Relaxed surfaces of Zr5AuSb3 (P63/mcm)

Miller indices refer to the conventional cell with roughly a = 8.7 Å, c = 5.9 Å. A slab's termination, or an adsorbate's site, needn't be the most stable one. Unless it was free, the lattice is the bulk crystal's, which may come from another functional.

A (10-10) slab (4 Au, 12 Sb and 20 Zr atoms), relaxed in RPBE:
36
Lattice="5.9437 0 0 0 8.7964 0 0 0 28.4493" pbc="T T F"
Sb 1.486 2.57 7.397
Sb 4.458 6.227 7.397
Zr 0 0 8.091
Zr 2.972 0 8.091
Zr 4.458 3.105 8.261
Zr 1.486 5.692 8.261
Au 0 4.398 10.289
Au 2.972 4.398 10.289
Zr 1.486 1.955 10.446
Zr 4.458 6.842 10.446
Sb 4.458 1.059 10.486
Sb 1.486 7.738 10.486
Zr 4.458 3.229 12.514
Zr 1.486 5.567 12.514
Zr 0 0 12.987
Zr 2.972 0 12.987
Sb 1.486 2.698 13.349
Sb 4.458 6.098 13.349
Sb 4.458 1.7 15.101
Sb 1.486 7.096 15.101
Zr 0 4.398 15.462
Zr 2.972 4.398 15.462
Zr 1.486 1.169 15.936
Zr 4.458 7.628 15.936
Zr 4.458 2.444 18.003
Sb 1.486 3.34 17.963
Sb 4.458 5.457 17.963
Zr 1.486 6.353 18.003
Au 0 0 18.16
Au 2.972 0 18.16
Zr 1.486 1.294 20.189
Zr 4.458 7.503 20.189
Zr 0 4.398 20.359
Zr 2.972 4.398 20.359
Sb 4.458 1.828 21.053
Sb 1.486 6.968 21.053

A (10-10) slab with H added as an adsorbate (8 Au, 1 H, 24 Sb and 40 Zr atoms), relaxed in RPBE with the first 36 atoms held:
73
Lattice="5.9437 8.7964 0 -5.9437 8.7964 0 0 0 28.4493" pbc="T T F"
Sb 1.486 2.57 6.147
Sb -1.486 6.227 6.147
Sb 1.486 11.366 6.147
Sb -1.486 15.023 6.147
Zr 0 0 6.841
Zr -2.972 8.796 6.841
Zr 0 8.796 6.841
Zr 2.972 8.796 6.841
Zr -1.486 3.105 7.011
Zr 1.486 5.692 7.011
Zr -1.486 11.901 7.011
Zr 1.486 14.488 7.011
Au -2.972 4.398 9.039
Au 0 4.398 9.039
Au 2.972 4.398 9.039
Au 0 13.195 9.039
Zr -1.486 6.842 9.196
Zr 4.458 6.842 9.196
Sb -4.458 7.738 9.236
Sb 1.486 7.738 9.236
Sb -1.486 9.855 9.236
Sb 4.458 9.855 9.236
Zr -4.458 10.751 9.196
Zr 1.486 10.751 9.196
Zr -1.486 3.229 11.264
Zr 1.486 5.567 11.264
Zr -1.486 12.026 11.264
Zr 1.486 14.363 11.264
Zr 0 0 11.737
Zr -2.972 8.796 11.737
Zr 0 8.796 11.737
Zr 2.972 8.796 11.737
Sb 1.486 2.698 12.099
Sb -1.486 6.098 12.099
Sb 1.486 11.494 12.099
Sb -1.486 14.895 12.099
Sb -4.458 7.091 13.845
Sb 1.486 7.097 13.852
Sb -1.486 10.496 13.851
Sb 4.458 10.496 13.851
Zr -2.972 4.397 14.213
Zr -0.002 4.4 14.21
Zr 2.974 4.4 14.21
Zr 0 13.193 14.213
Zr -1.502 7.627 14.691
Zr 4.474 7.627 14.691
Zr -4.458 9.955 14.682
Zr 1.486 9.967 14.687
Sb 1.486 3.337 16.693
Sb -1.49 5.453 16.718
Zr 1.486 6.347 16.75
Sb 1.486 12.138 16.71
Sb -1.482 14.249 16.718
Zr 1.486 15.148 16.736
Zr -1.487 2.442 16.751
Zr -1.485 11.238 16.751
Au -0.011 8.785 16.894
Au 2.983 8.785 16.894
Au -5.925 8.814 16.954
Au -2.991 8.814 16.954
Zr -1.478 7.483 18.937
Zr 4.45 7.483 18.937
Zr 1.486 10.071 18.914
Zr -4.458 10.148 19.015
Zr 0.007 4.364 19.104
Zr -2.979 13.161 19.104
Zr 0.006 13.19 19.109
Zr 2.965 13.19 19.109
Sb 1.486 6.945 19.792
Sb -4.458 6.967 19.793
Sb -1.426 10.609 19.798
Sb 4.398 10.609 19.798
H 1.486 3.188 20.065
